Relaxed crystal structures

Rb3MnH5 (I4/mcm), relaxed in r2SCAN:
{"group": "I4/mcm", "cell": {"a": 7.912, "c": 12.041}, "sites": [["Rb", "4a", 0, 0, 0.25], ["Rb", "8h", 0.1815, 0.6815, 0], ["Mn", "4b", 0, 0.5, 0.25], ["H", "4c", 0, 0, 0], ["H", "16l", 0.125, 0.625, 0.3393]]}

KCu2ZnH5 (I4/mcm), relaxed in r2SCAN:
{"group": "I4/mcm", "cell": {"a": 6.497, "c": 9.69}, "sites": [["K", "4a", 0, 0, 0.25], ["Cu", "8h", 0.1497, 0.6497, 0], ["Zn", "4b", 0, 0.5, 0.25], ["H", "4c", 0, 0, 0], ["H", "16l", 0.157, 0.657, 0.1625]]}

BaCu3H5 (I4/mcm), relaxed in r2SCAN:
{"group": "I4/mcm", "cell": {"a": 6.83, "c": 9.653}, "sites": [["Ba", "4a", 0, 0, 0.25], ["Cu", "8h", 0.1307, 0.6307, 0], ["Cu", "4b", 0, 0.5, 0.25], ["H", "4c", 0, 0, 0], ["H", "16l", 0.1484, 0.6484, 0.1641]]}

Mn3CoH5 (C2/c), relaxed in r2SCAN:
{"group": "C2/c", "cell": {"a": 10.038, "b": 5.847, "c": 5.772, "beta": 125.09}, "sites": [["Mn", "4e", 0, 0.723, 0.25], ["Mn", "8f", 0.226, 0.0297, 0.6962], ["Co", "4e", 0, 0.239, 0.25], ["H", "4c", 0.25, 0.25, 0], ["H", "8f", 0.1013, 0.2238, 0.1225], ["H", "8f", 0.1263, 0.4428, 0.4294]]}

Cr3CoH5 (I4/mcm), no spin, relaxed in r2SCAN:
{"group": "I4/mcm", "cell": {"a": 5.173, "c": 8.544}, "sites": [["Cr", "4a", 0, 0, 0.25], ["Cr", "8h", 0.1666, 0.6666, 0], ["Co", "4b", 0, 0.5, 0.25], ["H", "4c", 0, 0, 0], ["H", "16l", 0.1505, 0.6505, 0.3753]]}

K3AuH5 (I4/mcm), relaxed in r2SCAN:
{"group": "I4/mcm", "cell": {"a": 7.878, "c": 10.536}, "sites": [["K", "4a", 0, 0, 0.25], ["K", "8h", 0.2101, 0.7101, 0], ["Au", "4b", 0, 0.5, 0.25], ["H", "4c", 0, 0, 0], ["H", "16l", 0.1479, 0.6479, 0.2713]]}

KNa2AuH5 (I4/mcm), relaxed in r2SCAN:
{"group": "I4/mcm", "cell": {"a": 7.331, "c": 10.117}, "sites": [["K", "4a", 0, 0, 0.25], ["Na", "8h", 0.2043, 0.7043, 0], ["Au", "4b", 0, 0.5, 0.25], ["H", "4c", 0, 0, 0], ["H", "16l", 0.1574, 0.6574, 0.2596]]}

K2NaAuH5 (I4/mcm), relaxed in r2SCAN:
{"group": "I4/mcm", "cell": {"a": 7.991, "c": 9.624}, "sites": [["Na", "4a", 0, 0, 0.25], ["K", "8h", 0.209, 0.709, 0], ["Au", "4b", 0, 0.5, 0.25], ["H", "4c", 0, 0, 0], ["H", "16l", 0.1459, 0.6459, 0.2791]]}

Rb2KAgH5 (I4/mcm), relaxed in r2SCAN:
{"group": "I4/mcm", "cell": {"a": 8.256, "c": 10.547}, "sites": [["K", "4a", 0, 0, 0.25], ["Rb", "8h", 0.1979, 0.6979, 0], ["Ag", "4b", 0, 0.5, 0.25], ["H", "4c", 0, 0, 0], ["H", "16l", 0.1444, 0.6444, 0.286]]}

K3AuH5 (I4/mcm), relaxed in PBEsol:
{"group": "I4/mcm", "cell": {"a": 7.753, "c": 10.549}, "sites": [["K", "4a", 0, 0, 0.25], ["K", "8h", 0.2126, 0.7126, 0], ["Au", "4b", 0, 0.5, 0.25], ["H", "4c", 0, 0, 0], ["H", "16l", 0.1512, 0.6512, 0.2674]]}

Rb3AuH5 (I4/mcm), relaxed in r2SCAN:
{"group": "I4/mcm", "cell": {"a": 8.193, "c": 11.155}, "sites": [["Rb", "4a", 0, 0, 0.25], ["Rb", "8h", 0.2064, 0.7064, 0], ["Au", "4b", 0, 0.5, 0.25], ["H", "4c", 0, 0, 0], ["H", "16l", 0.1427, 0.6427, 0.2705]]}
